Relaxed surfaces of BaCl2 (P-62m)

Miller indices refer to the conventional cell with roughly a = 8.1 Å, c = 4.6 Å. A slab's termination, or an adsorbate's site, needn't be the most stable one. Unless it was free, the lattice is the bulk crystal's, which may come from another functional.

A (10-10) slab (6 Ba and 12 Cl atoms), relaxed in r2SCAN+rVV10:
18
Lattice="4.613 0 0 0 8.0521 0 0 0 28.5047" pbc="T T F"
Cl 2.306 1.82 7.97
Cl 0 5.127 8.641
Ba 0 0.076 8.758
Ba 2.306 4.105 10.525
Cl 0 2.075 10.94
Cl 2.306 7.372 10.871
Cl 0 5.145 12.406
Ba 0 0.044 13.243
Cl 2.306 2.436 13.663
Cl 2.306 6.462 14.842
Ba 0 4.07 15.262
Cl 0 1.119 16.099
Cl 2.306 3.346 17.633
Cl 0 6.101 17.564
Ba 2.306 0.079 17.98
Ba 0 4.102 19.746
Cl 0 1.101 19.863
Cl 2.306 5.846 20.535

A (11-20) slab (9 Ba and 18 Cl atoms), relaxed in r2SCAN+rVV10 with the first 12 atoms held:
27
Lattice="4.613 0 0 0 13.9467 0 0 0 27.4702" pbc="T T F"
Cl 2.306 4.108 11.518
Cl 2.306 9.839 11.518
Cl 0 6.973 11.926
Cl 0 1.786 12.858
Cl 0 12.161 12.858
Ba 2.306 0 13.89
Ba 0 4.649 13.89
Ba 0 9.298 13.89
Cl 2.306 6.973 14.607
Cl 2.306 2.866 15.544
Cl 2.306 11.081 15.544
Cl 0 0 15.952
Cl 0 0 7.971
Cl 0 5.065 8.705
Cl 0 8.882 8.705
Ba 2.306 6.973 9.781
Ba 0 2.258 9.904
Ba 0 11.689 9.904
Cl 2.306 0 10.665
Cl 0 5.249 16.892
Cl 0 8.698 16.892
Ba 2.306 6.973 17.855
Ba 0 2.331 17.964
Ba 0 11.615 17.964
Cl 2.306 0 18.7
Cl 2.306 4.01 19.259
Cl 2.306 9.937 19.259

A (10-11) slab (18 Ba and 36 Cl atoms), relaxed in r2SCAN+rVV10 with the first 20 atoms held:
54
Lattice="9.2799 0 0 2.2931 14.5097 0 0 0 27.342" pbc="T T F"
Cl 8.974 6.501 11.747
Cl 5.481 13.756 11.747
Cl 6.311 1.203 12.09
Cl 2.817 8.457 12.09
Cl 0.503 1.387 12.733
Cl 6.29 8.642 12.733
Ba 8.08 3.891 13.03
Ba 4.586 11.145 13.03
Ba 3.44 1.656 13.671
Cl 2.004 4.638 13.671
Ba 9.226 8.911 13.671
Cl 7.79 11.892 13.671
Ba 4.586 6.677 14.312
Ba 10.373 13.932 14.312
Cl 5.481 3.784 14.609
Cl 1.988 11.039 14.609
Cl 7.79 6.383 15.252
Cl 4.297 13.638 15.252
Cl 5.481 0.35 15.595
Cl 1.988 7.605 15.595
Cl 3.05 12.397 7.834
Cl 4.072 0.238 8.492
Cl 9.845 7.447 8.464
Cl 4.223 7.281 8.62
Cl 7.519 0.224 8.705
Ba 2.548 9.892 9.223
Ba 5.864 2.576 9.391
Ba 1.135 0.303 9.683
Ba 6.996 7.845 9.84
Cl 8.792 3.508 9.931
Cl 5.527 10.642 10.01
Ba 2.237 5.688 10.433
Ba 8.039 12.894 10.411
Cl 3.071 2.78 10.617
Cl 9.037 10.03 10.642
Cl 5.563 5.255 11.321
Cl 2.018 12.548 11.452
Cl 5.122 9.548 15.891
Cl 8.548 2.224 16.048
Cl 2.688 2.585 16.648
Cl 8.57 9.807 16.767
Ba 1.016 5.126 16.926
Ba 6.885 12.304 16.914
Cl 4.396 5.655 17.312
Cl 10.22 13.088 17.436
Ba 5.681 2.766 17.494
Ba 2.418 9.843 17.677
Ba 1.182 0.289 17.953
Ba 6.853 7.528 18.116
Cl 4.353 12.069 18.626
Cl 7.807 4.558 18.734
Cl 4.196 0.355 18.853
Cl 9.918 7.442 18.886
Cl 4.548 8.654 19.515

A (21-30) slab (12 Ba and 24 Cl atoms), relaxed in r2SCAN+rVV10 with the first 12 atoms held:
36
Lattice="4.613 0 0 0 21.3039 0 0 0 27.2235" pbc="T T F"
Ba 2.306 1.522 11.886
Ba 0 18.26 12.764
Cl 2.306 4.648 12.969
Cl 0 10.689 13.171
Ba 0 13.695 13.643
Cl 0 7.181 13.846
Cl 0 1.911 13.911
Cl 2.306 16.113 13.908
Cl 2.306 20.324 14.052
Ba 2.306 9.13 14.522
Ba 0 4.565 15.4
Cl 2.306 12.257 15.605
Cl 0 16.53 7.696
Cl 2.306 21.177 7.998
Cl 0 12.918 8.469
Ba 0 19.441 8.515
Cl 0 7.87 8.719
Ba 2.306 14.967 9.185
Ba 0 10.433 10.188
Cl 0 3.111 10.405
Cl 2.306 18.125 10.451
Ba 0 6.057 11.078
Cl 0 15.527 11.245
Cl 0 20.845 11.19
Cl 2.306 8.509 11.359
Cl 2.306 12.653 11.46
Cl 0 18.282 15.809
Ba 0 0.043 16.344
Cl 2.306 6.245 16.422
Cl 0 14.947 16.484
Cl 2.306 2.259 16.645
Cl 0 9.555 16.726
Ba 2.306 16.85 17.063
Ba 0 12.275 17.839
Cl 2.306 19.842 17.964
Cl 2.306 13.842 19.073
